Relaxed point defects in CdInCl3 (Pnma)

Each is one defect in a periodic cell, named by the atoms that it adds and removes. Nearby atoms may have rearranged, and its site needn't be the most stable one. Unless it was free, the lattice is the bulk crystal's, which may come from another functional.

Na in place of one Cd atom (Cd11Cl36In12Na, charge -1), relaxed in r2SCAN+rVV10:
60
Lattice="8.9488 -3.9068 0 0 11.7203 0 0 3.9068 14.7146" pbc="T T T"
Cl 5.935 0.985 0.047
Cl 5.98 4.923 0.005
Cl 5.982 8.746 0.044
Na 1.492 0.984 0.815
Cd 1.486 4.857 0.839
Cd 1.492 8.803 0.823
Cl 8.703 -0.902 1.538
Cl 8.735 2.932 1.506
Cl 8.731 6.763 1.526
In 4.862 -0.945 2.52
In 4.858 2.915 2.557
In 5.041 6.828 2.579
Cl 2.608 4.91 3.142
Cl 2.613 8.766 3.13
Cl 2.653 0.97 3.193
Cl 7.035 0.995 4.246
Cl 7.048 4.884 4.247
Cl 7.102 8.787 4.251
In 0.646 10.788 4.626
In 0.484 2.944 4.664
In 0.399 6.865 4.793
Cl 4.259 2.945 5.837
Cl 4.279 6.858 5.834
Cl 4.279 10.717 5.845
Cd 5.954 0.974 6.545
Cd 5.963 4.896 6.541
Cd 6.019 8.787 6.549
Cl 1.469 12.696 7.243
Cl 1.476 4.914 7.257
Cl 1.47 8.775 7.281
Cl 7.461 2.936 7.407
Cl 7.471 -0.955 7.457
Cl 7.467 6.818 7.477
Cd 2.927 2.939 8.163
Cd 2.986 6.838 8.18
Cd 2.958 10.747 8.171
Cl 4.652 0.988 8.879
Cl 4.662 4.869 8.879
Cl 4.683 8.808 8.877
In 8.473 4.859 9.942
In 8.422 8.787 9.932
In 8.441 1.041 10.063
Cl 1.804 10.724 10.434
Cl 1.814 2.933 10.454
Cl 1.94 6.878 10.498
Cl 6.309 6.827 11.594
Cl 6.452 10.758 11.551
Cl 6.266 2.932 11.659
In 3.985 8.792 12.209
In 4.01 12.654 12.22
In 3.879 4.867 12.257
Cl 0.206 4.918 13.106
Cl 0.243 12.66 13.145
Cl 0.201 8.804 13.163
Cd 7.482 2.922 13.915
Cd 7.449 6.84 13.877
Cd 7.56 10.754 13.866
Cl 3.049 2.845 14.619
Cl 3.042 6.923 14.608
Cl 2.997 10.736 14.686

Na in place of one Cd atom (Cd11Cl36In12Na, charge +1), relaxed in r2SCAN+rVV10:
60
Lattice="8.9488 -3.9068 0 0 11.7203 0 0 3.9068 14.7146" pbc="T T T"
Cl 3.145 6.719 0.026
Cl 6.097 8.678 0.036
Cl 5.886 0.925 0.33
Na 1.466 0.826 0.799
Cl 6.026 4.406 0.799
Cd 1.632 4.781 0.844
Cd 1.556 8.657 0.885
Cl 8.835 -0.941 1.541
Cl 8.701 6.652 1.505
Cl 8.909 2.734 1.574
In 4.675 2.61 1.976
In 4.876 -1.356 2.522
In 5.358 6.884 2.697
Cl 3.273 4.505 2.946
Cl 3.011 1.031 2.958
Cl 2.377 8.652 3.313
Cl 6.316 1.692 3.716
Cl 7.282 5.062 4.331
Cl 7.234 8.934 4.298
In 0.331 6.789 4.731
In 0.609 10.847 4.69
In 0.567 3.072 4.956
Cl 4.289 6.932 5.828
Cl 4.161 10.814 5.754
Cl 4.095 3.18 5.933
Cd 5.681 1.157 6.338
Cd 5.974 8.917 6.524
Cd 5.981 5.01 6.569
Cl 7.384 -0.67 7.121
Cl 1.404 8.837 7.14
Cl 1.389 12.902 7.244
Cl 7.364 2.931 7.274
Cl 1.428 4.982 7.41
Cl 7.451 6.975 7.482
Cd 2.829 10.849 8.101
Cd 2.956 6.961 8.152
Cd 2.985 3.048 8.318
Cl 4.599 1 8.831
Cl 4.619 8.955 8.841
Cl 4.69 5.027 8.946
In 8.431 1.02 9.923
In 8.322 4.876 9.942
In 8.383 8.882 9.902
Cl 1.625 10.767 10.344
Cl 1.808 2.921 10.548
Cl 1.841 6.917 10.451
Cl 6.296 2.941 11.786
Cl 6.25 6.849 11.782
Cl 6.358 10.592 11.771
In 3.827 8.84 11.981
In 3.867 4.792 12.096
In 4.046 12.613 12.299
Cl 0.36 4.895 13.047
Cl 0.223 8.741 13.187
Cl 0.193 12.537 13.248
Cd 7.764 10.782 13.828
Cd 7.633 2.814 13.942
Cd 7.486 6.706 13.969
Cl 3.116 6.75 14.592
Cl 3.074 2.694 14.676

Na in place of one Cd atom (Cd11Cl36In12Na, atomic moments summing to 0.7 μB), loosely relaxed in r2SCAN+rVV10:
60
Lattice="8.9488 -3.9068 0 0 11.7203 0 0 3.9068 14.7146" pbc="T T T"
Cl 6.029 8.736 0.028
Cl 5.98 4.837 0.235
Cl 5.936 1.045 0.256
Na 1.524 0.923 0.829
Cd 1.494 4.9 0.837
Cd 1.531 8.804 0.874
Cl 8.78 -0.903 1.534
Cl 8.777 2.909 1.542
Cl 8.748 6.774 1.551
In 4.634 2.9 2.03
In 5.008 -1.086 2.576
In 5.083 6.984 2.613
Cl 3.085 1.128 3.01
Cl 2.971 4.746 2.983
Cl 2.493 8.708 3.234
Cl 6.843 1.019 4.131
Cl 7.155 4.883 4.24
Cl 7.187 8.824 4.319
In 0.54 10.736 4.673
In 0.322 3.067 4.814
In 0.351 6.757 4.77
Cl 4.277 6.847 5.836
Cl 4.224 10.697 5.824
Cl 4.212 3.003 5.853
Cd 5.84 1.008 6.484
Cd 5.955 4.884 6.518
Cd 5.969 8.793 6.571
Cl 1.437 8.757 7.227
Cl 1.431 12.742 7.236
Cl 7.439 -0.909 7.374
Cl 7.443 2.906 7.356
Cl 1.448 4.909 7.355
Cl 7.461 6.824 7.444
Cd 2.894 10.763 8.137
Cd 2.954 2.939 8.194
Cd 2.979 6.844 8.181
Cl 4.634 0.961 8.872
Cl 4.674 4.89 8.915
Cl 4.649 8.829 8.894
In 8.409 4.841 9.914
In 8.404 8.788 9.935
In 8.423 1.023 10.057
Cl 1.746 10.711 10.403
Cl 1.81 2.916 10.477
Cl 1.926 6.889 10.509
Cl 6.452 10.711 11.633
Cl 6.271 2.964 11.735
Cl 6.255 6.843 11.662
In 3.958 8.884 12.045
In 3.816 4.831 12.119
In 4.013 12.678 12.279
Cl 0.252 4.905 13.122
Cl 0.196 8.806 13.182
Cl 0.24 12.639 13.196
Cd 7.539 2.908 13.939
Cd 7.46 6.839 13.888
Cd 7.6 10.733 13.907
Cl 3.082 2.804 14.631
Cl 3.081 6.898 14.604
Cl 3.028 10.737 14.703
